Relaxed crystal structures

Ho2Al2Ge3 (C2/m), relaxed in r2SCAN:
{"group": "C2/m", "cell": {"a": 15.081, "b": 4.128, "c": 11.636, "beta": 126.14}, "sites": [["Ho", "4i", 0.1003, 0, 0.4494], ["Ho", "4i", 0.2303, 0, 0.8338], ["Al", "4i", 0.0919, 0, 0.1636], ["Al", "4i", 0.4516, 0, 0.1867], ["Ge", "4i", 0.1172, 0, 0.968], ["Ge", "4i", 0.3359, 0, 0.6798], ["Ge", "4i", 0.413, 0, 0.3741]]}

Ho2Re2C3 (C2/m), relaxed in r2SCAN:
{"group": "C2/m", "cell": {"a": 11.694, "b": 3.252, "c": 5.649, "beta": 114.05}, "sites": [["Ho", "4i", 0.3905, 0, 0.1832], ["Re", "4i", 0.1555, 0, 0.3221], ["C", "2a", 0, 0, 0], ["C", "4i", 0.2474, 0, 0.7336]]}

Ho2V2C3 (C2/m), relaxed in r2SCAN:
{"group": "C2/m", "cell": {"a": 11.46, "b": 3.308, "c": 5.579, "beta": 112.65}, "sites": [["Ho", "4i", 0.3921, 0, 0.1736], ["V", "4i", 0.1581, 0, 0.3252], ["C", "2a", 0, 0, 0], ["C", "4i", 0.2492, 0, 0.7223]]}

Ho2Tm2Ir3 (R-3m), relaxed in r2SCAN:
{"group": "R-3m", "cell": {"a": 4.721, "c": 23.365}, "sites": [["Ho", "6c", 0, 0, 0.1253], ["Tm", "6c", 0, 0, 0.3757], ["Ir", "3a", 0, 0, 0], ["Ir", "6c", 0, 0, 0.2508]]}

Ho2Re2C3 (C2/m), relaxed in PBEsol:
{"group": "C2/m", "cell": {"a": 11.643, "b": 3.213, "c": 5.604, "beta": 113.69}, "sites": [["Ho", "4i", 0.3904, 0, 0.1833], ["Re", "4i", 0.1549, 0, 0.3231], ["C", "2a", 0, 0, 0], ["C", "4i", 0.2472, 0, 0.735]]}

Ho2W2C3 (C2/m), relaxed in r2SCAN:
{"group": "C2/m", "cell": {"a": 11.742, "b": 3.3, "c": 5.682, "beta": 112.49}, "sites": [["Ho", "4i", 0.3899, 0, 0.1795], ["W", "4i", 0.1554, 0, 0.3263], ["C", "2a", 0, 0, 0], ["C", "4i", 0.2495, 0, 0.7352]]}

Ho2Cr2C3 (C2/m), relaxed in r2SCAN:
{"group": "C2/m", "cell": {"a": 10.382, "b": 3.369, "c": 5.51, "beta": 105.88}, "sites": [["Ho", "4i", 0.3937, 0, 0.6832], ["Cr", "4i", 0.1559, 0, 0.8886], ["C", "2a", 0, 0, 0], ["C", "4i", 0.2857, 0, 0.2305]]}

Nd2Ho2Ir3 (R-3m), relaxed in r2SCAN:
{"group": "R-3m", "cell": {"a": 4.802, "c": 24.412}, "sites": [["Nd", "6c", 0, 0, 0.1237], ["Ho", "6c", 0, 0, 0.3734], ["Ir", "3a", 0, 0, 0], ["Ir", "6c", 0, 0, 0.2537]]}

Ho2Ni2Cd3 (Cmmm), relaxed in r2SCAN:
{"group": "Cmmm", "cell": {"a": 3.843, "b": 20.315, "c": 3.614}, "sites": [["Ho", "4i", 0, 0.173, 0], ["Ni", "4j", 0, 0.2861, 0.5], ["Cd", "2a", 0, 0, 0], ["Cd", "4j", 0, 0.4219, 0.5]]}

Ho2Pt2Cd3 (Cmmm), relaxed in r2SCAN:
{"group": "Cmmm", "cell": {"a": 4.119, "b": 20.73, "c": 3.628}, "sites": [["Ho", "4i", 0, 0.1705, 0], ["Pt", "4j", 0, 0.2956, 0.5], ["Cd", "2a", 0, 0, 0], ["Cd", "4j", 0, 0.4284, 0.5]]}

Ho2Al3Si2 (C2/m), relaxed in r2SCAN:
{"group": "C2/m", "cell": {"a": 10.084, "b": 4.02, "c": 6.566, "beta": 100.8}, "sites": [["Ho", "4i", 0.3802, 0, 0.6774], ["Al", "2a", 0, 0, 0], ["Al", "4i", 0.3062, 0, 0.1319], ["Si", "4i", 0.0928, 0, 0.6405]]}

Ho2Mg3Ni2 (Cmmm), relaxed in r2SCAN:
{"group": "Cmmm", "cell": {"a": 3.896, "b": 21.242, "c": 3.562}, "sites": [["Ho", "4i", 0, 0.1781, 0], ["Mg", "2a", 0, 0, 0], ["Mg", "4j", 0, 0.419, 0.5], ["Ni", "4j", 0, 0.2862, 0.5]]}

Ho2Tm2Co3 (R-3m), relaxed in r2SCAN:
{"group": "R-3m", "cell": {"a": 4.644, "c": 22.852}, "sites": [["Ho", "6c", 0, 0, 0.1248], ["Tm", "6c", 0, 0, 0.3754], ["Co", "3a", 0, 0, 0], ["Co", "6c", 0, 0, 0.2533]]}
